Relaxed point defects in CaIr2O4 (Fd-3m)

Each is one defect in a periodic cell, named by the atoms that it adds and removes. Nearby atoms may have rearranged, and its site needn't be the most stable one. Unless it was free, the lattice is the bulk crystal's, which may come from another functional.

Ca in place of one O atom (Ca13Ir24O47, charge +2), loosely relaxed in r2SCAN:
84
Lattice="-8.9765 -4.4883 4.4883 -4.4883 4.4883 8.9765 -4.4883 8.9765 -4.4883" pbc="T T T"
Ir -4.418 6.793 -2.229
Ir -6.686 8.995 -2.229
O -6.474 6.951 -2.015
O -4.604 7.011 -0.175
O -6.469 8.877 -0.18
O -10.909 4.344 -0.14
Ir -2.233 2.221 0.038
Ir -8.886 4.54 0.004
Ca -13.069 4.564 0.099
Ir -6.676 6.809 0.058
O -4.275 2.034 0.211
O -6.826 4.754 0.224
O -8.735 6.59 0.239
Ca -7.805 10.126 1.115
Ca -7.848 1.123 1.161
O -4.261 0.181 2.071
O -11.334 2.08 2.061
O -2.371 2.08 2.11
O -8.771 4.734 2.061
O -6.923 6.589 2.113
Ca -12.759 6.599 2.162
Ir -11.194 0.014 2.282
Ir -4.469 2.252 2.283
Ir -6.73 4.525 2.284
Ir -9.055 6.806 2.296
Ir -11.125 8.848 2.288
O -6.527 2.45 2.426
O -13.554 4.395 2.38
O -9.102 8.848 2.45
O -9.143 -0.215 2.49
O -4.666 4.325 2.531
Ca -10.082 3.444 3.341
Ca -5.552 7.905 3.336
Ca -5.589 -1.162 3.423
O -6.645 4.24 4.343
O -9.058 7.041 4.336
O -10.938 8.889 4.325
O -9.106 -2.153 4.415
O -11.041 -0.216 4.352
O -4.729 2.409 4.351
Ir -11.07 6.847 4.409
Ir -8.975 -0.074 4.545
Ir -6.801 2.171 4.468
Ir -13.382 4.583 4.46
O -13.188 6.69 4.532
Ir -8.891 9.075 4.501
Ir -4.59 4.479 4.586
O -8.744 11.171 4.641
O -6.915 0.096 4.698
O -8.876 1.973 4.68
O -11.317 4.775 4.656
O -6.835 9.202 4.697
Ca -12.364 1.131 5.611
Ca -7.871 5.624 5.638
Ca -12.308 10.163 5.663
O -7.088 1.881 6.463
O -13.227 4.778 6.5
O -11.349 6.617 6.506
O -8.763 9.232 6.563
O -8.78 -0.022 6.651
Ir -11.18 4.545 6.718
O -4.366 4.605 6.704
Ir -13.404 6.827 6.667
Ir -9.076 2.13 6.753
Ir -15.703 9.021 6.79
O -9.133 4.19 6.904
O -15.471 6.961 6.912
O -13.642 8.884 6.904
O -11.123 2.473 6.957
O -6.57 6.914 6.965
Ca -5.932 3.129 7.645
Ca -10.066 7.876 7.894
Ca -10.367 -0.942 8.05
O -13.552 6.941 8.724
O -9.237 2.381 8.824
O -11.005 4.351 8.791
Ir -11.309 2.307 9.025
Ir -8.946 4.448 8.981
Ir -15.602 6.765 8.982
O -13.385 2.073 9.248
O -6.834 4.616 9.152
O -11.559 0.29 9.283
O -11.441 2.094 11.091
Ir -13.492 2.226 11.294

Ca in place of one O atom (Ca13Ir24O47, charge -2), loosely relaxed in r2SCAN:
84
Lattice="-8.9765 -4.4883 4.4883 -4.4883 4.4883 8.9765 -4.4883 8.9765 -4.4883" pbc="T T T"
Ir -4.4 6.818 -2.321
O -6.465 6.934 -2.207
Ir -6.668 8.986 -2.246
O -4.508 6.93 -0.286
O -6.365 8.655 -0.262
O -11.046 4.333 -0.247
Ir -8.93 4.49 -0.16
Ir -6.589 6.627 -0.108
O -6.835 4.544 0.006
O -8.634 6.505 0.039
Ir -2.25 2.332 0.154
O -4.299 2.082 0.379
Ca -7.689 9.907 0.812
Ca -7.963 1.254 1.119
O -8.749 4.646 1.857
O -6.381 6.404 1.883
O -11.293 2.188 2.016
Ir -6.708 4.437 2.123
Ca -12.416 6.53 2.089
Ir -9.824 6.515 2.089
O -4.256 0.114 2.21
O -2.375 2.103 2.249
Ir -10.99 8.953 2.249
O -13.53 4.423 2.325
Ir -11.165 0.13 2.379
Ir -4.482 2.198 2.417
O -6.552 2.305 2.478
O -4.66 4.236 2.523
O -8.911 9.14 2.489
O -9.115 -0.1 2.572
Ca -10.116 3.678 3.301
Ca -5.794 7.838 3.377
Ca -5.703 -1.232 3.617
O -6.676 4.426 4.181
O -10.842 8.687 4.291
Ir -13.335 4.483 4.437
O -13.108 6.586 4.442
Ca -8.988 -4.419 4.512
O -9.124 -2.026 4.471
O -11.019 -0.085 4.483
Ir -6.85 2.384 4.541
O -4.757 2.493 4.486
Ir -4.635 4.583 4.545
Ir -10.921 6.636 4.533
Ir -8.939 0.071 4.627
Ir -8.834 8.963 4.583
O -8.809 11.147 4.577
O -6.891 0.344 4.739
O -8.9 2.144 4.733
O -6.801 9.222 4.816
O -11.329 4.638 4.884
O -8.952 6.955 5.098
Ca -12.201 10.097 5.48
Ca -12.495 1.183 5.706
Ca -7.611 5.33 6.003
O -13.409 4.67 6.497
O -7.111 2.77 6.575
Ir -13.571 6.751 6.562
O -8.719 9.274 6.636
O -8.604 0.168 6.703
O -4.45 4.736 6.654
O -11.582 6.574 6.749
O -13.737 8.825 6.702
Ir -9.065 2.31 6.83
O -15.722 6.918 6.786
Ca -5.005 2.44 6.905
Ir -11.355 4.514 6.904
O -11.178 2.426 7.034
O -9.343 4.332 7.07
O -6.575 7.052 7.094
Ca -9.924 7.676 7.673
Ca -10.151 -0.901 8.015
O -13.69 6.911 8.592
O -9.248 2.447 8.893
Ir -15.692 6.773 8.917
O -11.084 4.347 9.01
Ir -11.314 2.298 9.085
Ir -9.01 4.509 9.105
O -11.582 0.255 9.179
O -6.915 4.751 9.184
O -13.396 2.163 9.274
O -11.463 2.09 11.136
Ir -11.315 0.031 11.206
Ir -13.507 2.326 11.348

Ca in place of one O atom (Ca13Ir24O47, charge +1, atomic moments summing to 0.9 μB), loosely relaxed in r2SCAN:
84
Lattice="-8.9765 -4.4883 4.4883 -4.4883 4.4883 8.9765 -4.4883 8.9765 -4.4883" pbc="T T T"
Ir -6.666 8.989 -2.252
Ir -4.411 6.789 -2.22
O -6.475 6.938 -2.063
O -4.633 7.01 -0.174
O -6.486 8.887 -0.207
O -10.942 4.347 -0.114
Ir -2.205 2.204 0.048
Ir -8.902 4.538 -0.014
Ir -6.704 6.814 0.021
Ca -13.137 4.573 0.121
O -4.243 2.017 0.212
O -6.836 4.761 0.152
O -8.763 6.582 0.251
Ca -7.842 10.114 1.098
Ca -7.892 1.152 1.162
O -8.719 4.683 2.032
O -4.239 0.17 2.071
O -11.321 2.077 2.085
O -2.343 2.072 2.12
Ca -12.561 6.638 2.141
O -6.878 6.598 2.062
Ir -6.682 4.534 2.211
Ir -11.07 8.947 2.249
Ir -11.186 0.01 2.307
Ir -4.445 2.248 2.281
Ir -9.045 6.73 2.337
O -6.495 2.461 2.351
O -13.525 4.413 2.386
O -9.135 -0.222 2.493
O -4.616 4.327 2.517
O -9.029 8.791 2.469
Ca -10.109 3.509 3.333
Ca -5.563 7.883 3.345
Ca -5.597 -1.13 3.439
O -4.773 2.424 4.339
O -6.64 4.31 4.263
O -10.901 8.832 4.314
O -9.066 -2.142 4.446
O -11.033 -0.238 4.379
Ir -6.856 2.251 4.405
Ir -11.006 6.755 4.435
O -8.997 6.979 4.369
Ir -8.966 -0.049 4.543
Ir -13.399 4.579 4.472
O -13.151 6.679 4.515
Ir -8.862 9.026 4.517
O -8.945 2.005 4.625
Ir -4.591 4.486 4.578
O -6.917 0.205 4.662
O -6.802 9.192 4.728
O -8.732 11.133 4.665
O -11.349 4.717 4.751
Ca -12.359 1.142 5.59
Ca -12.29 10.104 5.614
Ca -7.842 5.556 5.698
O -7.205 2.154 6.378
O -13.301 4.792 6.517
O -8.747 0.045 6.636
O -11.406 6.628 6.607
O -8.756 9.227 6.591
Ir -9.155 2.173 6.715
O -4.406 4.589 6.712
Ir -13.447 6.842 6.654
Ir -11.256 4.551 6.798
Ir -15.739 9.008 6.806
O -9.221 4.218 6.919
O -15.527 6.946 6.922
O -13.683 8.902 6.889
O -11.222 2.476 7.006
O -6.564 6.912 6.977
Ca -5.86 2.994 7.674
Ca -10.048 7.855 7.899
Ca -10.305 -0.938 8.017
O -13.574 6.948 8.704
O -9.239 2.369 8.801
O -11.01 4.346 8.873
Ir -8.945 4.435 8.983
Ir -15.61 6.757 8.998
Ir -11.309 2.292 9.062
O -6.807 4.579 9.113
O -11.553 0.263 9.29
O -13.382 2.072 9.275
O -11.437 2.081 11.13
Ir -13.488 2.22 11.315

Ca in place of one O atom (Ca13Ir24O47, charge -1, atomic moments summing to 1 μB), loosely relaxed in r2SCAN:
84
Lattice="-8.9765 -4.4883 4.4883 -4.4883 4.4883 8.9765 -4.4883 8.9765 -4.4883" pbc="T T T"
Ir -4.435 6.792 -2.317
O -6.508 6.932 -2.153
Ir -6.687 8.983 -2.241
O -4.538 6.93 -0.282
O -6.351 8.69 -0.253
O -11.051 4.348 -0.199
Ir -8.958 4.551 -0.041
Ir -6.602 6.675 -0.039
Ir -2.269 2.296 0.118
O -6.884 4.622 0.132
O -8.647 6.576 0.163
O -4.317 2.067 0.341
Ca -7.611 9.95 0.876
Ca -7.928 1.225 1.154
O -11.352 2.14 2.02
O -8.735 4.649 2.001
O -6.386 6.471 1.955
Ir -9.887 6.52 2.079
Ca -12.544 6.557 2.098
O -4.273 0.139 2.176
O -2.402 2.094 2.205
Ir -6.696 4.489 2.213
Ir -11.017 8.923 2.18
Ir -11.202 0.085 2.335
O -13.547 4.39 2.336
Ir -4.497 2.21 2.389
O -8.962 9.192 2.425
O -9.151 -0.129 2.532
O -6.575 2.378 2.505
O -4.65 4.262 2.538
Ca -10.143 3.564 3.298
Ca -5.653 7.905 3.382
Ca -5.674 -1.226 3.582
O -10.876 8.71 4.233
O -6.618 4.375 4.28
O -9.151 -2.063 4.443
O -11.057 -0.122 4.43
Ir -13.326 4.498 4.437
Ca -8.989 -4.428 4.52
O -4.737 2.451 4.474
O -13.118 6.595 4.478
Ir -10.936 6.657 4.464
Ir -8.862 9.008 4.514
Ir -8.977 0.032 4.582
Ir -6.845 2.326 4.556
Ir -4.584 4.546 4.569
O -8.77 11.16 4.573
O -6.931 0.292 4.67
O -8.901 2.09 4.737
O -11.305 4.661 4.829
O -6.827 9.223 4.765
O -8.965 7.007 4.872
Ca -12.206 10.112 5.475
Ca -12.459 1.184 5.696
Ca -7.755 5.472 5.861
O -13.33 4.752 6.488
O -7.107 2.324 6.639
Ir -13.479 6.821 6.61
O -8.756 9.236 6.576
O -8.667 0.069 6.66
O -4.391 4.714 6.667
O -11.461 6.619 6.684
Ir -9.091 2.219 6.824
O -15.597 6.952 6.829
O -13.673 8.899 6.832
Ca -5.012 2.468 6.898
Ir -11.288 4.542 6.856
O -11.18 2.463 7.019
O -9.268 4.251 7.033
O -6.576 7.006 7.053
Ca -9.989 7.809 7.818
Ca -10.214 -0.921 8.008
O -13.63 6.966 8.659
O -9.253 2.428 8.889
O -11.075 4.363 8.94
Ir -15.662 6.781 8.933
Ir -11.316 2.316 9.074
Ir -8.997 4.486 9.078
O -11.531 0.278 9.217
O -6.916 4.711 9.184
O -13.382 2.124 9.27
O -11.46 2.106 11.123
Ir -11.26 0.058 11.245
Ir -13.507 2.302 11.328

Ca in place of one Ir atom (Ca13Ir23O48, charge -1), relaxed in r2SCAN:
84
Lattice="-8.9765 -4.4883 4.4883 -4.4883 4.4883 8.9765 -4.4883 8.9765 -4.4883" pbc="T T T"
Ir -4.481 6.731 -2.24
Ir -6.73 8.976 -2.238
O -6.539 6.921 -2.058
O -11.06 4.312 -0.186
O -4.666 6.905 -0.17
O -6.521 8.788 -0.184
Ir -2.233 2.236 0.013
Ir -8.991 4.488 0.016
Ir -6.73 6.731 0
O -4.289 2.055 0.193
O -6.938 4.674 0.184
O -8.794 6.558 0.168
Ca -7.884 1.103 1.118
Ca -12.339 5.602 1.124
Ca -7.812 10.136 1.064
O -4.309 0.182 2.074
O -11.395 2.051 2.067
O -2.419 2.069 2.081
O -8.788 4.663 2.085
O -6.921 6.543 2.057
Ir -4.486 2.245 2.244
Ir -6.73 4.489 2.237
Ir -8.98 6.733 2.236
O -9.159 8.806 2.17
Ir -11.207 -0.011 2.254
O -9.139 -0.197 2.426
O -6.553 2.419 2.409
O -13.648 4.312 2.404
O -4.663 4.308 2.414
O -11.042 6.925 2.421
Ca -5.553 7.818 3.327
Ca -5.604 -1.102 3.399
Ca -10.098 3.374 3.364
O -9.146 -2.063 4.317
O -11.038 -0.198 4.324
O -4.684 2.435 4.296
O -6.534 4.311 4.292
O -9.156 6.679 4.305
O -11.288 8.806 4.304
Ir -8.975 0 4.489
Ir -6.74 2.253 4.477
Ir -13.446 4.487 4.472
Ir -4.478 4.489 4.479
Ir -11.225 6.732 4.484
Ca -8.977 8.974 4.483
O -6.912 0.199 4.653
O -8.803 2.063 4.661
O -11.377 4.663 4.674
O -13.294 6.558 4.669
O -6.664 9.146 4.672
O -8.793 11.27 4.669
Ca -12.344 1.103 5.58
Ca -7.828 5.566 5.635
Ca -12.397 10.136 5.649
O -6.928 2.073 6.535
O -13.278 4.675 6.524
O -4.29 4.667 6.536
O -11.404 6.544 6.542
O -8.81 0.199 6.552
Ir -6.742 0.012 6.72
Ir -8.987 2.254 6.724
Ir -11.225 4.489 6.732
Ir -13.462 6.732 6.732
Ir -15.7 8.976 6.733
O -8.79 9.146 6.795
O -11.054 2.42 6.91
O -9.17 4.311 6.93
O -15.52 6.921 6.923
O -6.533 6.904 6.931
O -13.647 8.789 6.94
Ca -5.632 3.411 7.83
Ca -10.065 -1.103 7.859
Ca -10.134 7.819 7.909
O -9.167 2.435 8.78
O -11.048 4.308 8.799
O -13.632 6.906 8.796
Ir -11.218 2.245 8.977
Ir -8.983 4.489 8.986
Ir -15.701 6.731 8.981
O -11.389 0.182 9.154
O -13.27 2.055 9.174
O -6.926 4.667 9.172
O -11.382 2.069 11.044
Ir -13.451 2.237 11.231

Ir in place of one O atom (Ca12Ir25O47, charge +1, atomic moments summing to 1.9 μB), loosely relaxed in r2SCAN:
84
Lattice="-8.9765 -4.4883 4.4883 -4.4883 4.4883 8.9765 -4.4883 8.9765 -4.4883" pbc="T T T"
Ir -4.498 6.751 -2.245
Ir -6.681 9 -2.183
O -6.544 6.942 -2.018
O -4.608 6.899 -0.179
O -10.954 4.318 -0.111
O -6.506 8.799 -0.13
Ir -2.242 2.263 0.012
Ir -8.902 4.471 0.049
Ir -6.666 6.741 0.035
O -4.275 2.014 0.248
O -6.838 4.687 0.219
O -8.702 6.533 0.177
Ca -13.047 4.964 0.434
Ca -7.812 10.116 1.146
Ca -7.811 1.136 1.181
O -11.437 2.013 2.044
O -4.258 0.154 2.124
O -2.386 2.083 2.09
O -8.669 4.693 2.106
O -6.798 6.616 2.115
Ir -11.324 6.612 2.158
Ir -8.94 6.729 2.202
O -9.259 -0.173 2.335
Ir -4.451 2.229 2.298
Ir -6.629 4.543 2.277
O -9.287 8.798 2.311
O -6.503 2.489 2.409
O -13.591 4.321 2.528
O -4.576 4.292 2.515
Ca -10.219 3.476 3.262
Ca -5.62 -1.122 3.453
Ca -5.547 7.884 3.492
O -11.148 -0.171 4.225
O -11.172 8.799 4.195
O -9.178 -1.933 4.305
O -6.508 4.355 4.34
O -9.223 6.98 4.259
Ir -9.093 0.111 4.39
Ir -6.791 2.302 4.439
O -4.713 2.391 4.361
Ir -9.092 9.044 4.39
Ir -11.279 6.73 4.541
O -7.039 0.264 4.563
O -8.887 2.197 4.595
Ir -13.432 4.471 4.581
Ir -4.449 4.453 4.57
O -7.043 9.182 4.588
O -8.854 11.135 4.626
O -11.374 4.694 4.812
O -13.305 6.533 4.78
Ca -7.917 5.629 5.566
Ca -12.302 1.137 5.673
Ca -12.336 10.116 5.671
O -8.919 0.263 6.444
O -8.895 9.184 6.44
O -7.029 2.092 6.453
Ir -6.877 0.01 6.605
O -13.263 4.687 6.645
Ir -9.043 2.302 6.692
O -4.282 4.668 6.677
O -11.365 6.616 6.683
Ir -6.831 8.934 6.652
Ir -13.446 6.741 6.816
Ir -15.665 8.998 6.8
Ir -11.204 4.543 6.853
O -15.498 6.94 6.937
O -6.577 6.869 6.907
O -11.073 2.489 6.981
O -9.142 4.354 6.975
O -13.612 8.798 6.975
Ca -5.781 3.281 7.702
Ca -10.03 -1.121 7.864
Ca -9.991 7.885 7.935
O -9.121 2.391 8.769
O -10.967 4.292 8.907
O -13.659 6.899 8.874
Ir -11.185 2.229 9.032
Ir -8.912 4.453 9.033
Ir -15.727 6.75 8.984
O -11.358 0.155 9.224
O -13.235 2.014 9.208
O -6.805 4.669 9.2
O -11.394 2.082 11.097
Ir -13.471 2.262 11.241

Ir in place of one O atom (Ca12Ir25O47, charge -1), loosely relaxed in r2SCAN:
84
Lattice="-8.9765 -4.4883 4.4883 -4.4883 4.4883 8.9765 -4.4883 8.9765 -4.4883" pbc="T T T"
Ir -4.49 6.753 -2.256
Ir -6.684 8.985 -2.184
O -6.543 6.929 -2.068
O -4.574 6.889 -0.195
O -10.95 4.309 -0.132
O -6.51 8.761 -0.137
Ir -2.251 2.26 0.008
Ir -8.894 4.463 0.045
Ir -6.633 6.702 -0.003
O -6.819 4.642 0.17
O -8.654 6.519 0.155
O -4.282 2.001 0.276
Ca -12.96 5.074 0.525
Ca -7.829 10.075 1.136
Ca -7.816 1.142 1.186
O -11.421 2.013 2.062
O -2.366 2.081 2.098
O -8.602 4.694 2.089
O -6.672 6.579 2.053
O -4.276 0.115 2.162
Ir -6.575 4.526 2.228
Ir -11.307 6.622 2.178
Ir -8.919 6.739 2.193
O -9.266 -0.176 2.312
Ir -4.438 2.202 2.318
O -9.286 8.818 2.313
O -6.482 2.463 2.384
O -13.609 4.309 2.536
O -4.52 4.262 2.498
Ca -10.28 3.626 3.203
Ca -5.586 7.841 3.517
Ca -5.662 -1.143 3.564
O -11.167 -0.176 4.215
O -11.17 8.816 4.197
O -9.206 -1.9 4.273
O -6.475 4.412 4.297
O -9.217 6.986 4.266
Ir -9.109 0.15 4.371
Ir -6.819 2.36 4.417
O -4.731 2.39 4.377
Ir -9.099 9.043 4.385
O -7.068 0.342 4.543
O -8.935 2.266 4.546
Ir -4.424 4.447 4.553
Ir -13.436 4.462 4.592
Ir -11.289 6.737 4.567
O -7.041 9.187 4.591
O -8.857 11.132 4.628
O -13.328 6.517 4.834
O -11.392 4.692 4.884
Ca -7.955 5.601 5.525
Ca -12.293 1.143 5.666
Ca -12.344 10.075 5.657
O -8.939 0.343 6.413
O -7.056 2.24 6.424
O -8.892 9.186 6.444
Ir -6.885 0.048 6.595
Ir -6.838 8.93 6.644
Ir -9.062 2.36 6.663
O -13.31 4.64 6.668
O -4.282 4.669 6.651
O -11.431 6.578 6.819
Ir -15.668 8.981 6.795
Ir -11.251 4.526 6.911
Ir -13.487 6.7 6.852
O -15.553 6.925 6.939
O -6.595 6.853 6.886
O -11.094 2.463 7
O -9.182 4.411 7.007
O -13.621 8.758 6.971
Ca -5.749 3.294 7.732
Ca -9.919 -1.14 7.826
Ca -9.966 7.844 7.901
O -9.101 2.387 8.751
O -13.681 6.891 8.911
Ir -11.16 2.201 9.043
O -10.978 4.26 8.967
Ir -15.741 6.753 8.992
Ir -8.924 4.445 9.058
O -11.321 0.114 9.201
O -13.203 2.003 9.197
O -6.825 4.671 9.202
O -11.384 2.077 11.115
Ir -13.474 2.259 11.228

Ir in place of one O atom (Ca12Ir25O47, charge -3, atomic moments summing to 1.4 μB), loosely relaxed in r2SCAN:
84
Lattice="-8.9765 -4.4883 4.4883 -4.4883 4.4883 8.9765 -4.4883 8.9765 -4.4883" pbc="T T T"
Ir -4.481 6.763 -2.284
Ir -6.662 8.975 -2.193
O -6.542 6.922 -2.108
O -4.506 6.892 -0.237
O -6.457 8.721 -0.154
O -10.949 4.307 -0.11
Ir -2.276 2.265 -0.017
Ir -6.56 6.665 -0.023
Ir -8.876 4.462 0.074
O -6.791 4.602 0.154
O -8.569 6.505 0.172
O -4.303 1.959 0.301
Ca -12.959 5.164 0.502
Ca -7.778 1.137 1.13
Ca -7.799 10.028 1.11
O -6.305 6.501 1.988
O -11.41 2.025 2.052
O -2.374 2.07 2.08
O -8.534 4.733 2.109
Ir -11.384 6.662 2.076
O -4.272 0.038 2.196
Ir -6.511 4.491 2.209
Ir -8.879 6.778 2.2
O -9.273 -0.163 2.257
Ir -4.44 2.138 2.336
O -9.302 8.856 2.296
O -6.49 2.411 2.387
O -4.47 4.182 2.496
O -13.572 4.308 2.511
Ca -10.319 3.737 3.144
Ca -5.574 7.829 3.54
Ca -5.78 -1.298 3.76
O -9.254 -1.856 4.208
O -11.206 -0.163 4.191
O -11.167 8.858 4.161
Ir -9.134 0.185 4.329
O -6.43 4.439 4.283
O -9.21 7.036 4.253
Ir -6.822 2.389 4.412
O -4.734 2.353 4.395
Ir -9.103 9.077 4.36
O -7.102 0.391 4.51
O -8.951 2.324 4.51
Ir -4.382 4.408 4.543
Ir -13.389 4.464 4.585
Ir -11.265 6.78 4.583
O -7.044 9.193 4.566
O -8.86 11.158 4.602
O -11.354 4.735 4.926
O -13.293 6.507 4.892
Ca -7.995 5.585 5.465
Ca -12.335 1.138 5.685
Ca -12.354 10.029 5.664
O -8.953 0.392 6.36
O -7.049 2.335 6.414
O -8.898 9.194 6.418
Ir -6.89 0.13 6.572
Ir -9.051 2.39 6.639
O -4.267 4.677 6.635
Ir -6.849 8.936 6.614
O -13.309 4.602 6.67
O -6.621 6.849 6.842
Ir -15.654 8.976 6.8
Ir -11.254 4.493 6.949
Ir -13.486 6.665 6.902
O -15.571 6.923 6.92
O -11.076 2.412 6.971
O -9.179 4.44 7.031
O -13.615 8.721 7.006
O -11.475 6.502 7.152
Ca -9.704 -1.298 7.681
Ca -5.727 3.319 7.734
Ca -9.923 7.827 7.888
O -9.067 2.353 8.727
Ir -11.126 2.139 9.022
O -10.967 4.183 8.99
Ir -15.746 6.762 8.982
O -13.698 6.89 8.957
Ir -8.919 4.408 9.079
O -11.265 0.04 9.191
O -13.162 1.959 9.159
O -6.827 4.676 9.193
O -11.382 2.071 11.088
Ir -13.48 2.266 11.187

Ir in place of one O atom (Ca12Ir25O47, charge -2, atomic moments summing to 0.7 μB), loosely relaxed in r2SCAN:
84
Lattice="-8.9765 -4.4883 4.4883 -4.4883 4.4883 8.9765 -4.4883 8.9765 -4.4883" pbc="T T T"
Ir -4.504 6.743 -2.257
Ir -6.669 8.977 -2.172
O -6.562 6.924 -2.075
O -4.535 6.875 -0.198
O -10.973 4.345 -0.092
O -6.48 8.725 -0.126
Ir -2.263 2.257 -0.007
Ir -6.593 6.673 0.002
Ir -8.896 4.478 0.09
O -6.813 4.606 0.178
O -8.61 6.524 0.169
O -4.288 1.971 0.295
Ca -13.009 5.147 0.581
Ca -7.791 10.061 1.145
Ca -7.814 1.135 1.165
O -6.391 6.527 2.033
O -11.443 1.995 2.065
O -2.373 2.071 2.09
O -8.564 4.754 2.128
O -4.27 0.06 2.175
Ir -6.54 4.504 2.235
Ir -11.402 6.65 2.215
Ir -8.92 6.795 2.194
O -9.306 -0.171 2.253
Ir -4.439 2.157 2.333
O -9.337 8.867 2.278
O -6.491 2.42 2.378
O -4.492 4.198 2.51
O -13.596 4.285 2.556
Ca -10.328 3.682 3.137
Ca -5.665 -1.166 3.622
Ca -5.574 7.845 3.554
O -9.233 -1.862 4.223
O -11.22 -0.176 4.182
O -11.214 8.858 4.154
Ir -9.152 0.18 4.32
O -6.437 4.417 4.308
O -9.24 7.039 4.25
O -4.743 2.349 4.396
Ir -6.828 2.368 4.405
Ir -9.137 9.089 4.352
O -7.115 0.36 4.492
O -8.961 2.313 4.506
Ir -4.389 4.411 4.56
Ir -13.412 4.452 4.612
Ir -11.304 6.775 4.621
O -7.078 9.211 4.554
O -8.883 11.171 4.619
O -11.369 4.729 4.912
O -13.336 6.5 4.895
Ca -7.984 5.591 5.466
Ca -12.315 1.138 5.699
Ca -12.369 10.061 5.677
O -8.982 0.374 6.351
O -7.071 2.271 6.408
O -8.933 9.177 6.408
Ir -6.92 0.087 6.552
Ir -9.072 2.379 6.637
Ir -6.878 8.914 6.607
O -13.297 4.622 6.695
O -4.267 4.678 6.658
Ir -15.659 8.995 6.815
Ir -11.239 4.526 6.935
O -11.431 6.577 6.911
Ir -13.492 6.688 6.903
O -6.621 6.828 6.854
O -11.098 2.459 7
O -9.163 4.439 7.02
O -15.558 6.943 6.957
O -13.618 8.742 7.021
Ca -9.777 -1.251 7.726
Ca -5.755 3.303 7.707
Ca -9.934 7.847 7.911
O -9.076 2.368 8.721
Ir -11.136 2.173 9.042
O -10.961 4.229 8.981
Ir -15.764 6.776 9.007
O -13.703 6.907 8.965
Ir -8.906 4.421 9.066
O -11.273 0.072 9.209
O -13.168 1.963 9.173
O -6.805 4.668 9.211
O -11.384 2.094 11.122
Ir -13.487 2.263 11.197

Ir in place of one O atom (Ca12Ir25O47, charge -4, atomic moments summing to 2.1 μB), loosely relaxed in r2SCAN:
84
Lattice="-8.9765 -4.4883 4.4883 -4.4883 4.4883 8.9765 -4.4883 8.9765 -4.4883" pbc="T T T"
Ir -4.479 6.727 -2.294
O -6.557 6.886 -2.16
Ir -6.671 8.945 -2.226
O -4.541 6.883 -0.256
O -6.502 8.695 -0.186
O -10.968 4.27 -0.127
Ir -6.587 6.635 -0.076
Ir -2.235 2.276 0.013
Ir -8.894 4.442 0.025
O -6.807 4.563 0.042
O -8.596 6.489 0.147
O -4.271 2.004 0.322
Ca -12.938 5.141 0.517
Ca -7.815 1.149 1.128
Ca -7.843 10.013 1.079
O -6.294 6.425 1.917
O -8.509 4.686 2.045
O -11.398 2.036 2.063
O -2.328 2.052 2.103
Ir -6.484 4.429 2.109
Ir -11.378 6.66 2.076
O -4.27 0.044 2.195
Ir -8.857 6.727 2.201
O -9.217 -0.15 2.333
Ir -4.398 2.136 2.36
O -6.439 2.31 2.383
O -9.234 8.813 2.362
O -4.439 4.182 2.463
O -13.593 4.273 2.485
Ca -10.369 3.857 3.089
Ca -5.634 7.735 3.515
Ca -5.837 -1.275 3.835
O -6.4 4.524 4.14
O -11.136 -0.148 4.249
O -11.097 8.81 4.233
O -9.201 -1.844 4.269
O -9.162 6.905 4.293
Ir -9.073 0.226 4.394
O -4.736 2.415 4.402
Ir -6.831 2.51 4.407
Ir -9.039 8.973 4.42
O -8.961 2.385 4.502
Ir -4.379 4.455 4.514
O -7.048 0.505 4.604
Ir -13.438 4.445 4.56
Ir -11.255 6.724 4.598
O -6.98 9.148 4.623
O -8.842 11.044 4.615
O -11.417 4.682 4.946
O -13.311 6.494 4.861
Ca -7.879 5.445 5.584
Ca -12.39 10.016 5.61
Ca -12.348 1.152 5.652
O -7.207 3.191 6.261
O -8.865 0.508 6.419
O -8.84 9.149 6.479
Ir -6.826 0.207 6.643
Ir -9.062 2.513 6.633
O -13.423 4.566 6.645
O -4.297 4.672 6.625
Ir -6.79 8.949 6.674
Ir -15.684 8.95 6.796
Ir -13.536 6.637 6.869
O -15.617 6.89 6.907
O -6.581 6.877 6.886
O -11.088 2.312 7.026
Ir -11.358 4.431 6.971
O -13.644 8.698 6.96
O -9.327 4.528 7.061
O -11.54 6.431 7.139
Ca -9.626 -1.282 7.616
Ca -5.728 3.178 7.737
Ca -9.945 7.732 7.823
O -9.07 2.421 8.724
O -13.71 6.878 8.917
O -11.011 4.188 9.018
Ir -15.75 6.724 8.983
Ir -11.11 2.14 9.067
Ir -8.958 4.459 9.083
O -11.268 0.048 9.2
O -13.148 2.002 9.2
O -6.848 4.673 9.163
O -11.362 2.057 11.138
Ir -13.452 2.275 11.234
